Relaxed point defects in GaK3Ba4Li4Zn4F24 (R3m)

Each is one defect in a periodic cell, named by the atoms that it adds and removes. Nearby atoms may have rearranged, and its site needn't be the most stable one. Unless it was free, the lattice is the bulk crystal's, which may come from another functional.

One Zn vacancy (Ba8F48Ga2K6Li8Zn7), relaxed in r2SCAN:
79
Lattice="0 -6.5786 -9.2878 5.6972 3.2893 -9.2878 0 0 27.8635" pbc="T T T"
F 3.001 -3.329 -11.735
F 4.383 -0.934 -11.735
Li 2.759 -4.823 -10.488
Li 5.557 0.022 -10.488
F 0.306 -5.312 -7.518
F 4.753 2.391 -7.518
F 1.469 -2.665 -6.972
F 4.273 -2.467 -6.973
F 3.043 0.06 -6.972
Li 2.788 -1.609 -5.782
F 1.325 -5.653 -4.556
F 2.782 -3.249 -4.55
F 4.205 -0.785 -4.55
F 5.558 1.679 -4.556
Zn 2.813 -4.89 -3.414
Zn 5.642 0.009 -3.414
Ba 2.77 -1.599 -2.198
F 1.508 -4.034 -2.126
F 4.248 0.711 -2.126
Li 5.632 -3.252 -1.083
F 4.179 -2.412 -0.183
F 0.013 -4.896 0.046
F 4.247 2.437 0.046
K 2.876 -4.871 0.057
K 5.656 -0.055 0.057
F 0.902 -2.019 0.157
F 2.2 0.229 0.157
Ga 0.735 -0.424 1.026
Ba 5.329 -3.077 2.204
F 2.773 -3.475 2.35
F 4.396 -0.664 2.35
Ba 0.089 -3.516 2.462
Ba 3.089 1.68 2.462
F 1.475 -0.852 2.64
Li 0.062 -0.036 3.774
F 4.245 -4.103 4.621
K 2.906 -1.678 4.621
F 5.675 -1.625 4.621
F 1.41 -4.051 4.701
F 4.213 0.804 4.701
F 0.047 -5.027 6.889
Ba 2.876 -4.874 6.923
F 4.235 -2.445 6.891
Ba 5.659 -0.053 6.923
F 4.377 2.472 6.889
F 1.385 -2.455 6.982
F 2.819 0.028 6.982
Ba 0.022 -0.013 7.07
Li 2.887 -1.667 8.129
F 1.4 -0.808 9.247
F 1.29 -5.729 9.332
F 2.789 -3.298 9.276
F 4.25 -0.766 9.276
F 5.606 1.747 9.332
Zn 0.008 -0.005 10.462
Ba 2.798 -1.615 11.52
F 0.094 -1.67 11.566
F 1.493 0.754 11.566
F 1.642 -4.094 11.653
F 4.367 0.625 11.653
Li 0.055 -3.279 12.779
Li 2.867 1.592 12.779
F 4.237 -2.446 13.628
F 1.427 -2.513 13.953
F 2.89 0.021 13.953
Ga 0.015 -0.009 14.403
Zn 2.892 -1.669 15.013
F 1.45 -5.729 16.166
F 1.45 -0.837 16.22
F 5.687 1.609 16.166
F 1.431 -3.824 18.332
F 4.027 0.673 18.332
K 2.809 -1.622 18.595
Zn 0.054 -3.258 19.633
Zn 2.848 1.582 19.633
F 1.373 -0.793 23.12
K 0.017 -3.198 23.207
K 2.778 1.584 23.207
Zn 0.001 -0.001 24.347
